Relaxed structures from a DFT study of one Ir atom on free-standing graphene with a divacancy rebuilt as three pentagons and three heptagons

They can include metastable forms and reference structures, such as a clean host or a free molecule. Learned potentials proposed many of the starting structures, and made any amorphous part.

A slab (C70Ir, net moment 3 μB), relaxed in r2SCAN+rVV10:
71
Lattice="14.7285 0 0 -7.3642 12.7552 0 0 0 14" pbc="T T F"
C 7.341 12.718 6.035
C 6.084 9.143 6.143
C 4.874 9.841 6.143
C 7.187 10.027 6.146
C 5.088 11.239 6.146
C 6.599 11.433 6.12
C 3.75 0.7 6.24
C 6.21 0.702 6.24
C 8.696 0.705 6.234
C 11.242 0.715 6.249
C 2.448 1.228 6.212
C 4.962 1.404 6.23
C 7.441 1.406 6.233
C 9.944 1.413 6.247
C -0.162 2.735 6.213
C 2.368 2.659 6.186
C 4.902 2.804 6.203
C 7.385 2.829 6.225
C 1.117 3.382 6.187
C 3.618 3.431 6.184
C 6.137 3.525 6.204
C 8.6 3.549 6.235
C -1.271 3.598 6.242
C 1.16 4.85 6.184
C 3.626 4.865 6.169
C 6.121 4.936 6.188
C -1.268 5 6.232
C 8.577 4.977 6.224
C 11.008 5.024 6.249
C -0.025 5.648 6.204
C 2.398 5.574 6.17
C 4.861 5.598 6.17
C -2.499 5.73 6.242
C 7.347 5.67 6.197
C 9.78 5.739 6.233
C 2.416 7.01 6.17
C 4.864 7.016 6.16
C -2.505 7.149 6.234
C -0.018 7.078 6.205
C 7.339 7.099 6.183
C 9.76 7.176 6.224
C 3.642 7.721 6.16
C 6.095 7.745 6.161
C -1.245 7.812 6.225
C 1.212 7.77 6.188
C -3.74 7.885 6.234
C 8.521 7.904 6.199
C -1.229 9.223 6.235
C 1.235 9.199 6.197
C 3.658 9.152 6.161
C -3.75 9.32 6.246
C 8.472 9.372 6.193
C 0.019 9.918 6.223
C 2.476 9.906 6.182
C -5.004 10.095 6.248
C 0.077 11.341 6.232
C 2.583 11.332 6.199
C -1.155 12.046 6.248
C 1.333 12.041 6.223
C 3.878 12.025 6.193
C 1.476 0.011 6.323
C -0.731 1.285 6.324
C 12.44 1.504 6.291
C 9.844 2.839 6.255
C 12.243 2.894 6.279
C 11.025 3.593 6.266
C -2.466 9.946 6.255
C -2.403 11.345 6.264
C -4.919 11.526 6.29
C -3.617 12.052 6.277
Ir 0.193 0.336 7.964

A slab (C70Ir, net moment 3 μB), relaxed in r2SCAN+rVV10:
71
Lattice="14.7285 0 0 -7.3642 12.7552 0 0 0 14" pbc="T T F"
C -0.02 0.033 6.035
C -0.761 1.317 6.116
C 12.455 1.511 6.142
C -0.174 2.723 6.141
C 12.242 2.908 6.138
C -1.277 3.607 6.138
C 8.7 0.709 6.226
C 11.246 0.725 6.192
C 7.445 1.409 6.235
C 9.95 1.418 6.198
C 2.364 2.655 6.249
C 7.387 2.832 6.223
C 9.844 2.844 6.179
C 1.112 3.377 6.19
C 3.617 3.43 6.247
C 6.138 3.527 6.235
C 8.602 3.551 6.194
C 11.025 3.598 6.157
C 1.16 4.846 6.196
C 3.627 4.866 6.232
C 6.123 4.938 6.221
C -1.266 5.005 6.156
C 8.579 4.979 6.183
C 11.01 5.029 6.157
C 2.399 5.574 6.222
C 4.863 5.601 6.231
C -2.497 5.734 6.157
C -0.022 5.651 6.179
C 7.349 5.672 6.199
C 9.783 5.74 6.165
C 2.42 7.012 6.232
C 4.868 7.02 6.238
C -0.014 7.08 6.196
C 7.343 7.102 6.197
C -2.5 7.152 6.167
C 9.765 7.176 6.165
C 3.647 7.726 6.248
C 6.1 7.75 6.226
C -1.24 7.814 6.187
C 1.216 7.773 6.224
C -3.735 7.885 6.166
C 8.527 7.9 6.179
C -1.224 9.225 6.207
C 1.239 9.201 6.239
C 6.097 9.152 6.238
C -3.743 9.32 6.183
C 8.485 9.368 6.183
C -2.459 9.946 6.206
C 0.024 9.92 6.229
C 7.205 10.015 6.21
C -4.992 10.09 6.186
C -2.399 11.346 6.236
C 0.08 11.344 6.239
C -4.913 11.522 6.214
C -1.151 12.048 6.247
C 1.335 12.045 6.239
C -3.612 12.05 6.246
C 3.75 0.699 6.284
C 6.212 0.704 6.254
C 2.448 1.224 6.294
C 4.964 1.405 6.271
C 4.902 2.805 6.257
C 3.664 9.157 6.267
C 2.483 9.911 6.259
C 4.882 9.856 6.278
C 5.078 11.246 6.292
C 2.583 11.337 6.251
C 6.637 11.465 6.324
C 3.881 12.034 6.25
C -5.885 12.74 6.325
Ir 7.56 12.411 7.965

A slab (C70Ir), relaxed in r2SCAN+rVV10:
71
Lattice="14.7285 0 0 -7.3642 12.7552 0 0 0 14" pbc="T T F"
C 1.494 0.017 6.083
C 0.033 0.059 6.093
C 3.754 0.702 6.077
C 6.211 0.71 6.075
C 8.701 0.714 6.073
C 11.247 0.723 6.075
C 2.436 1.215 6.08
C -0.735 1.304 6.083
C 4.964 1.409 6.077
C 7.443 1.417 6.075
C 9.947 1.423 6.073
C 12.478 1.5 6.079
C -0.168 2.718 6.08
C 2.365 2.659 6.082
C 4.906 2.81 6.079
C 7.389 2.834 6.076
C 9.847 2.847 6.073
C 12.254 2.899 6.075
C 1.118 3.379 6.082
C 3.617 3.434 6.081
C 6.137 3.529 6.078
C -1.272 3.603 6.077
C 8.607 3.554 6.075
C 11.034 3.596 6.073
C 1.163 4.851 6.081
C 3.627 4.865 6.082
C 6.124 4.942 6.08
C -1.264 5.005 6.076
C 8.585 4.982 6.075
C 11.016 5.024 6.074
C 2.397 5.575 6.082
C 4.864 5.602 6.082
C -2.493 5.735 6.075
C -0.022 5.655 6.079
C 7.352 5.676 6.078
C 9.787 5.739 6.074
C 2.417 7.015 6.082
C 4.87 7.021 6.084
C -0.015 7.081 6.078
C 7.344 7.101 6.08
C -2.497 7.156 6.075
C 9.769 7.178 6.074
C 3.643 7.729 6.084
C 6.099 7.741 6.083
C -1.243 7.818 6.075
C 1.216 7.776 6.079
C -3.735 7.894 6.074
C 8.535 7.906 6.076
C 6.09 9.15 6.069
C -1.228 9.232 6.074
C 1.238 9.206 6.078
C 3.652 9.153 6.083
C -3.744 9.327 6.073
C 8.508 9.365 6.077
C 0.02 9.927 6.075
C 2.475 9.912 6.08
C 4.877 9.85 6.07
C -2.46 9.953 6.073
C 7.213 10.039 6.102
C -5 10.103 6.075
C 0.075 11.347 6.073
C 2.577 11.346 6.076
C 5.086 11.268 6.103
C -2.406 11.355 6.073
C 6.63 11.486 6.15
C -4.942 11.558 6.079
C -3.618 12.063 6.075
C -1.159 12.054 6.073
C 1.33 12.05 6.074
C 3.854 12.052 6.077
Ir 6.146 10.655 7.931

A slab (C70Ir, net moment 2 μB), relaxed in r2SCAN+rVV10:
71
Lattice="14.7285 0 0 -7.3642 12.7552 0 0 0 14" pbc="T T F"
C 1.522 0.003 6.047
C 0.029 0.001 6.056
C 3.754 0.697 6.055
C 6.201 0.705 6.077
C 8.679 0.711 6.1
C 11.215 0.723 6.136
C 2.426 1.203 6.068
C 4.953 1.406 6.076
C 7.429 1.413 6.096
C 9.925 1.42 6.129
C 2.351 2.649 6.136
C 4.89 2.809 6.111
C 7.371 2.835 6.126
C 3.598 3.426 6.139
C 6.119 3.529 6.136
C -1.244 9.227 6.145
C 1.219 9.202 6.148
C -2.476 9.948 6.124
C 0.005 9.92 6.125
C 2.46 9.911 6.145
C -5.015 10.108 6.147
C 0.065 11.344 6.095
C 2.561 11.337 6.119
C -2.411 11.35 6.083
C -4.937 11.553 6.076
C 1.315 12.046 6.097
C 3.85 12.033 6.129
C -3.611 12.059 6.06
C -1.164 12.051 6.078
C 12.416 1.505 6.184
C 9.826 2.845 6.164
C 12.223 2.899 6.228
C 1.101 3.371 6.22
C 8.583 3.554 6.16
C 11.008 3.596 6.212
C 1.145 4.848 6.218
C 3.61 4.863 6.175
C 6.106 4.942 6.176
C 8.562 4.984 6.193
C 10.992 5.029 6.227
C -0.04 5.647 6.235
C 2.381 5.573 6.194
C 4.844 5.601 6.187
C -2.515 5.732 6.237
C 7.33 5.676 6.2
C 9.764 5.743 6.213
C 2.402 7.013 6.19
C 4.85 7.023 6.208
C -0.033 7.08 6.203
C 7.324 7.109 6.227
C -2.52 7.155 6.21
C 9.746 7.183 6.213
C 3.627 7.727 6.196
C -1.26 7.814 6.189
C 1.196 7.772 6.18
C 6.079 7.753 6.232
C -3.755 7.892 6.197
C 8.508 7.909 6.223
C 3.643 9.159 6.183
C 6.075 9.159 6.248
C -3.766 9.33 6.155
C 8.465 9.384 6.222
C 4.858 9.857 6.201
C 5.051 11.25 6.171
C 13.954 1.271 6.31
C -0.183 2.729 6.283
C -1.289 3.597 6.273
C -1.283 5.002 6.256
C 7.179 10.025 6.271
C 6.588 11.483 6.302
Ir 6.823 12.746 7.953

A slab (C70Ir, net moment 3 μB), relaxed in r2SCAN+rVV10:
71
Lattice="14.7285 0 0 -7.3642 12.7552 0 0 0 14" pbc="T T F"
C 3.857 0.714 5.897
C -3.508 12.042 5.896
C 6.21 0.719 6.031
C 5.013 1.455 5.973
C -2.351 11.301 5.973
C -1.155 12.037 6.032
C 2.589 1.228 6.137
C -4.775 11.529 6.135
C 4.926 2.854 6.187
C -2.439 9.902 6.188
C 1.802 0.001 6.259
C 7.376 1.447 6.27
C 3.65 3.469 6.341
C 6.13 3.595 6.33
C -1.234 9.161 6.333
C -3.715 9.287 6.34
C 0.011 11.309 6.273
C 2.432 2.66 6.375
C 7.352 2.881 6.369
C -0.014 9.875 6.373
C -4.933 10.096 6.373
C 8.544 0.715 6.508
C 3.647 4.905 6.523
C 6.116 5.014 6.504
C -1.249 7.742 6.506
C -3.718 7.85 6.522
C 1.18 12.041 6.51
C 1.182 3.349 6.648
C 8.55 3.602 6.574
C 8.549 5.03 6.618
C 2.41 5.579 6.622
C 4.869 5.68 6.579
C 7.328 5.758 6.6
C -0.036 6.998 6.603
C -2.495 7.076 6.579
C 9.774 7.177 6.618
C 1.185 7.725 6.623
C 1.185 9.153 6.58
C 8.546 9.407 6.645
C 1.186 4.81 6.663
C -2.494 5.646 6.738
C -0.037 5.559 6.701
C 9.777 5.734 6.68
C 2.413 7.021 6.684
C 4.87 7.11 6.74
C 7.327 7.197 6.698
C 8.549 7.946 6.659
C 0.581 0.001 6.828
C 9.709 1.443 6.791
C 9.749 2.868 6.761
C -1.273 4.868 6.804
C 10.993 4.975 6.774
C 3.628 7.78 6.778
C 6.091 7.888 6.803
C 2.383 9.887 6.767
C 2.345 11.312 6.794
C -0.067 2.626 6.921
C 10.979 3.543 6.899
C 3.614 9.211 6.904
C 7.295 10.131 6.919
C -1.277 3.431 6.989
C 6.086 9.325 6.99
C 10.846 0.719 7.125
C 12.183 2.772 7.12
C 4.818 9.982 7.124
C 3.481 12.035 7.127
C -0.124 1.195 7.226
C 7.238 11.562 7.22
C 12.041 1.384 7.403
C 4.675 11.37 7.411
Ir 13.291 -0.001 8.104

A slab (C70Ir, net moment 3 μB), relaxed in r2SCAN+rVV10:
71
Lattice="14.7285 0 0 -7.3642 12.7552 0 0 0 14" pbc="T T F"
Ir 8.083 11.506 5.899
C 7.51 9.73 6.59
C -4.821 11.116 6.598
C 1.099 0.484 6.779
C 6.395 12.044 6.785
C 8.682 9.029 6.877
C 6.236 9.159 6.877
C -4.8 9.749 6.879
C -3.69 11.933 6.882
C 3.611 0.605 7.012
C 5.033 9.929 7.011
C 2.31 1.25 7.081
C 6.171 7.731 7.097
C -2.42 11.275 7.102
C 5.127 11.378 7.084
C -0.287 0.497 7.178
C 4.854 1.328 7.197
C 4.924 7.027 7.223
C 7.372 7.003 7.235
C 8.624 7.683 7.21
C -3.605 9.127 7.213
C 3.786 9.214 7.197
C -2.39 9.873 7.241
C -1.186 12.003 7.227
C 6.138 0.658 7.262
C 4.834 2.743 7.3
C 3.574 3.428 7.338
C 4.875 5.596 7.316
C 3.723 7.768 7.26
C 2.57 9.939 7.302
C 0.078 11.329 7.321
C 2.608 11.372 7.342
C 7.377 1.373 7.421
C 2.31 2.694 7.354
C 6.08 3.464 7.397
C 3.628 4.872 7.379
C 6.099 4.884 7.377
C 7.335 5.599 7.421
C 2.485 7.052 7.42
C -1.154 9.201 7.426
C 1.323 9.221 7.4
C 0.082 9.915 7.382
C 1.329 12.048 7.382
C 3.875 12.1 7.357
C 8.659 0.701 7.478
C 7.331 2.785 7.493
C 2.425 5.606 7.476
C 9.838 7.038 7.495
C -3.653 7.754 7.496
C 1.285 7.799 7.495
C 11.211 0.771 7.628
C 1.089 3.432 7.626
C 8.56 4.921 7.627
C -1.18 7.803 7.63
C 9.901 1.422 7.659
C -0.898 1.556 7.745
C 8.552 3.508 7.666
C 1.181 4.891 7.657
C 9.789 5.66 7.728
C -2.434 7.107 7.73
C 0.049 7.102 7.668
C 9.796 2.835 7.81
C 0.01 5.689 7.81
C 12.374 1.625 7.866
C -0.23 2.851 7.864
C 10.964 3.611 8.024
C 11.003 5.013 7.966
C -1.246 5.065 8.024
C -2.481 5.733 7.967
C 12.184 2.979 8.101
C -1.31 3.693 8.101
